Relaxed structures from a DFT study of COH adsorbed on Ru(10-15)

They can include metastable forms and reference structures, such as a clean host or a free molecule. Learned potentials proposed many of the starting structures, and made any amorphous part.

A slab (CHORu80), relaxed in rev-vdW-DF2 with the first 40 atoms held:
83
Lattice="12.5651 0 0 -1.1695 10.7792 0 0 0 22.5" pbc="T T F"
Ru 6.883 0.747 6
Ru 6.591 3.442 6
Ru 6.299 6.136 6
Ru 6.006 8.831 6
Ru 0.308 0.034 6.134
Ru 0.016 2.728 6.134
Ru -0.276 5.423 6.134
Ru -0.569 8.118 6.134
Ru 4.544 1.856 6.804
Ru 4.252 4.551 6.804
Ru 3.96 7.246 6.804
Ru 3.667 9.941 6.804
Ru 10.535 1.143 6.937
Ru 10.242 3.838 6.937
Ru 9.95 6.533 6.937
Ru 9.657 9.227 6.937
Ru 2.498 0.271 7.607
Ru 2.205 2.966 7.607
Ru 1.913 5.661 7.607
Ru 1.621 8.355 7.607
Ru 8.196 2.252 7.741
Ru 7.903 4.947 7.741
Ru 7.611 7.642 7.741
Ru 7.318 10.337 7.741
Ru 0.159 1.381 8.411
Ru -0.134 4.075 8.411
Ru -0.426 6.77 8.411
Ru -0.718 9.465 8.411
Ru 6.149 0.667 8.544
Ru 5.857 3.362 8.544
Ru 5.564 6.057 8.544
Ru 5.272 8.752 8.544
Ru 10.385 2.49 9.214
Ru 10.092 5.185 9.214
Ru 9.8 7.88 9.214
Ru 9.508 10.574 9.214
Ru 3.81 1.777 9.348
Ru 3.518 4.471 9.348
Ru 3.225 7.166 9.348
Ru 2.933 9.861 9.348
Ru 8.35 0.906 10.01
Ru 8.051 3.601 10.009
Ru 7.754 6.295 10.005
Ru 7.467 8.989 10.01
Ru 1.765 0.194 10.111
Ru 1.473 2.881 10.111
Ru 1.184 5.58 10.12
Ru 0.892 8.278 10.12
Ru 6.001 2.016 10.798
Ru 5.71 4.708 10.799
Ru 5.413 7.408 10.799
Ru 5.125 10.101 10.799
Ru 11.961 1.297 10.945
Ru 11.68 3.998 10.939
Ru 11.404 6.69 10.914
Ru 11.097 9.377 10.941
Ru 3.926 0.428 11.642
Ru 3.628 3.116 11.645
Ru 3.334 5.82 11.646
Ru 3.045 8.508 11.649
Ru 9.627 2.415 11.742
Ru 8.752 10.486 11.739
Ru 9.338 5.113 11.786
Ru 9.046 7.792 11.778
Ru 1.564 1.532 12.329
Ru 1.321 4.21 12.319
Ru 0.995 6.925 12.33
Ru 0.73 9.642 12.319
Ru 7.551 0.823 12.471
Ru 7.24 3.508 12.478
Ru 6.929 6.207 12.483
Ru 6.655 8.912 12.475
Ru 11.9 2.676 13.082
Ru 11.576 5.352 13.091
Ru 11.267 8.023 13.094
Ru 11.028 10.718 13.083
Ru 5.316 1.94 13.232
Ru 5.008 4.63 13.228
Ru 4.715 7.334 13.233
Ru 4.437 10.028 13.231
C 9.782 6.504 13.38
O 9.129 6.457 14.597
H 8.904 5.522 14.798

A slab (CHORu80), relaxed in rev-vdW-DF2 with the first 40 atoms held:
83
Lattice="12.5651 0 0 -1.1695 10.7792 0 0 0 22.5" pbc="T T F"
Ru 6.883 0.747 6
Ru 6.591 3.442 6
Ru 6.299 6.136 6
Ru 6.006 8.831 6
Ru 0.308 0.034 6.134
Ru 0.016 2.728 6.134
Ru -0.276 5.423 6.134
Ru -0.569 8.118 6.134
Ru 4.544 1.856 6.804
Ru 4.252 4.551 6.804
Ru 3.96 7.246 6.804
Ru 3.667 9.941 6.804
Ru 10.535 1.143 6.937
Ru 10.242 3.838 6.937
Ru 9.95 6.533 6.937
Ru 9.657 9.227 6.937
Ru 2.498 0.271 7.607
Ru 2.205 2.966 7.607
Ru 1.913 5.661 7.607
Ru 1.621 8.355 7.607
Ru 8.196 2.252 7.741
Ru 7.903 4.947 7.741
Ru 7.611 7.642 7.741
Ru 7.318 10.337 7.741
Ru 0.159 1.381 8.411
Ru -0.134 4.075 8.411
Ru -0.426 6.77 8.411
Ru -0.718 9.465 8.411
Ru 6.149 0.667 8.544
Ru 5.857 3.362 8.544
Ru 5.564 6.057 8.544
Ru 5.272 8.752 8.544
Ru 10.385 2.49 9.214
Ru 10.092 5.185 9.214
Ru 9.8 7.88 9.214
Ru 9.508 10.574 9.214
Ru 3.81 1.777 9.348
Ru 3.518 4.471 9.348
Ru 3.225 7.166 9.348
Ru 2.933 9.861 9.348
Ru 8.347 0.909 10.015
Ru 8.038 3.598 9.996
Ru 7.758 6.293 10.012
Ru 7.469 8.991 10.006
Ru 1.769 0.19 10.111
Ru 1.476 2.888 10.11
Ru 1.182 5.579 10.109
Ru 0.891 8.276 10.111
Ru 6.009 2.016 10.798
Ru 5.713 4.71 10.798
Ru 5.408 7.413 10.795
Ru 5.118 10.092 10.798
Ru 11.964 1.304 10.944
Ru 11.695 3.994 10.948
Ru 11.38 6.68 10.944
Ru 11.088 9.382 10.933
Ru 3.928 0.419 11.648
Ru 3.636 3.117 11.636
Ru 3.341 5.825 11.643
Ru 3.053 8.514 11.64
Ru 9.039 7.795 11.741
Ru 8.749 10.494 11.74
Ru 9.658 2.381 11.791
Ru 9.354 5.144 11.769
Ru 1.58 1.537 12.322
Ru 1.32 4.232 12.322
Ru 0.991 6.913 12.325
Ru 0.702 9.619 12.318
Ru 7.532 0.784 12.478
Ru 6.936 6.242 12.477
Ru 6.68 8.905 12.471
Ru 7.219 3.514 12.582
Ru 11.965 2.638 13.106
Ru 11.657 5.372 13.109
Ru 11.305 8.051 13.085
Ru 11.019 10.727 13.084
Ru 5.307 1.933 13.231
C 9.13 3.712 13.208
Ru 5.011 4.641 13.231
Ru 4.727 7.335 13.233
Ru 4.438 10.023 13.236
O 9.583 3.798 14.508
H 9.086 4.511 14.966

A slab (CHORu80), relaxed in rev-vdW-DF2 with the first 40 atoms held:
83
Lattice="12.5651 0 0 -1.1695 10.7792 0 0 0 22.5" pbc="T T F"
Ru 6.883 0.747 6
Ru 6.591 3.442 6
Ru 6.299 6.136 6
Ru 6.006 8.831 6
Ru 0.308 0.034 6.134
Ru 0.016 2.728 6.134
Ru -0.276 5.423 6.134
Ru -0.569 8.118 6.134
Ru 4.544 1.856 6.804
Ru 4.252 4.551 6.804
Ru 3.96 7.246 6.804
Ru 3.667 9.941 6.804
Ru 10.535 1.143 6.937
Ru 10.242 3.838 6.937
Ru 9.95 6.533 6.937
Ru 9.657 9.227 6.937
Ru 2.498 0.271 7.607
Ru 2.205 2.966 7.607
Ru 1.913 5.661 7.607
Ru 1.621 8.355 7.607
Ru 8.196 2.252 7.741
Ru 7.903 4.947 7.741
Ru 7.611 7.642 7.741
Ru 7.318 10.337 7.741
Ru 0.159 1.381 8.411
Ru -0.134 4.075 8.411
Ru -0.426 6.77 8.411
Ru -0.718 9.465 8.411
Ru 6.149 0.667 8.544
Ru 5.857 3.362 8.544
Ru 5.564 6.057 8.544
Ru 5.272 8.752 8.544
Ru 10.385 2.49 9.214
Ru 10.092 5.185 9.214
Ru 9.8 7.88 9.214
Ru 9.508 10.574 9.214
Ru 3.81 1.777 9.348
Ru 3.518 4.471 9.348
Ru 3.225 7.166 9.348
Ru 2.933 9.861 9.348
Ru 8.349 0.909 10.002
Ru 8.052 3.6 9.995
Ru 7.765 6.293 10.004
Ru 7.47 8.991 10.007
Ru 1.757 0.191 10.11
Ru 1.475 2.887 10.114
Ru 1.171 5.578 10.11
Ru 0.892 8.277 10.114
Ru 6 2.024 10.801
Ru 5.709 4.703 10.801
Ru 5.412 7.402 10.792
Ru 5.119 10.101 10.791
Ru 11.968 1.298 10.934
Ru 11.673 3.993 10.934
Ru 11.38 6.691 10.935
Ru 11.091 9.381 10.933
Ru 3.894 0.41 11.617
Ru 3.633 3.123 11.642
Ru 3.306 5.825 11.614
Ru 9.626 2.404 11.742
Ru 9.334 5.106 11.741
Ru 9.039 7.798 11.738
Ru 3.055 8.51 11.658
Ru 8.751 10.492 11.738
Ru 1.58 1.535 12.319
Ru 1.286 4.227 12.319
Ru 0.986 6.927 12.323
Ru 0.697 9.613 12.323
Ru 7.57 0.802 12.458
Ru 7.296 3.516 12.541
Ru 6.981 6.233 12.459
Ru 6.663 8.903 12.467
Ru 11.879 2.651 13.081
Ru 11.594 5.347 13.078
Ru 11.296 8.044 13.082
Ru 11.011 10.739 13.078
Ru 4.741 7.314 13.223
Ru 4.446 10.04 13.222
Ru 5.359 1.91 13.267
Ru 5.057 4.67 13.27
C 6.138 3.399 14.366
O 6.547 3.478 15.639
H 6.891 2.611 15.936

A slab (CHORu80), relaxed in rev-vdW-DF2 with the first 40 atoms held:
83
Lattice="12.5651 0 0 -1.1695 10.7792 0 0 0 22.5" pbc="T T F"
Ru 6.883 0.747 6
Ru 6.591 3.442 6
Ru 6.299 6.136 6
Ru 6.006 8.831 6
Ru 0.308 0.034 6.134
Ru 0.016 2.728 6.134
Ru -0.276 5.423 6.134
Ru -0.569 8.118 6.134
Ru 4.544 1.856 6.804
Ru 4.252 4.551 6.804
Ru 3.96 7.246 6.804
Ru 3.667 9.941 6.804
Ru 10.535 1.143 6.937
Ru 10.242 3.838 6.937
Ru 9.95 6.533 6.937
Ru 9.657 9.227 6.937
Ru 2.498 0.271 7.607
Ru 2.205 2.966 7.607
Ru 1.913 5.661 7.607
Ru 1.621 8.355 7.607
Ru 8.196 2.252 7.741
Ru 7.903 4.947 7.741
Ru 7.611 7.642 7.741
Ru 7.318 10.337 7.741
Ru 0.159 1.381 8.411
Ru -0.134 4.075 8.411
Ru -0.426 6.77 8.411
Ru -0.718 9.465 8.411
Ru 6.149 0.667 8.544
Ru 5.857 3.362 8.544
Ru 5.564 6.057 8.544
Ru 5.272 8.752 8.544
Ru 10.385 2.49 9.214
Ru 10.092 5.185 9.214
Ru 9.8 7.88 9.214
Ru 9.508 10.574 9.214
Ru 3.81 1.777 9.348
Ru 3.518 4.471 9.348
Ru 3.225 7.166 9.348
Ru 2.933 9.861 9.348
Ru 8.35 0.906 10.008
Ru 8.057 3.603 10.01
Ru 7.756 6.295 9.989
Ru 7.472 8.99 10.011
Ru 1.77 0.197 10.112
Ru 1.477 2.879 10.112
Ru 1.177 5.581 10.12
Ru 0.885 8.273 10.121
Ru 6.009 2.016 10.791
Ru 5.711 4.707 10.794
Ru 5.412 7.404 10.796
Ru 5.124 10.103 10.795
Ru 11.963 1.296 10.935
Ru 11.687 3.996 10.921
Ru 11.097 9.388 10.916
Ru 11.385 6.691 10.955
Ru 3.923 0.423 11.65
Ru 3.63 3.121 11.65
Ru 3.336 5.816 11.645
Ru 3.044 8.507 11.643
Ru 9.631 2.414 11.742
Ru 9.325 5.106 11.744
Ru 9.034 7.794 11.743
Ru 8.754 10.487 11.739
Ru 1.574 1.53 12.322
Ru 1.307 4.193 12.319
Ru 0.716 9.657 12.315
Ru 1.05 6.926 12.401
Ru 7.552 0.819 12.468
Ru 7.255 3.515 12.47
Ru 6.968 6.21 12.468
Ru 6.668 8.905 12.47
Ru 11.886 2.67 13.075
Ru 11.549 5.269 13.147
Ru 11.251 8.099 13.149
Ru 11.011 10.713 13.076
Ru 5.317 1.94 13.225
Ru 5.031 4.636 13.23
Ru 4.725 7.329 13.228
Ru 4.447 10.027 13.232
C -0.069 6.819 14.074
O 0.295 6.811 15.376
H 1.186 6.413 15.469
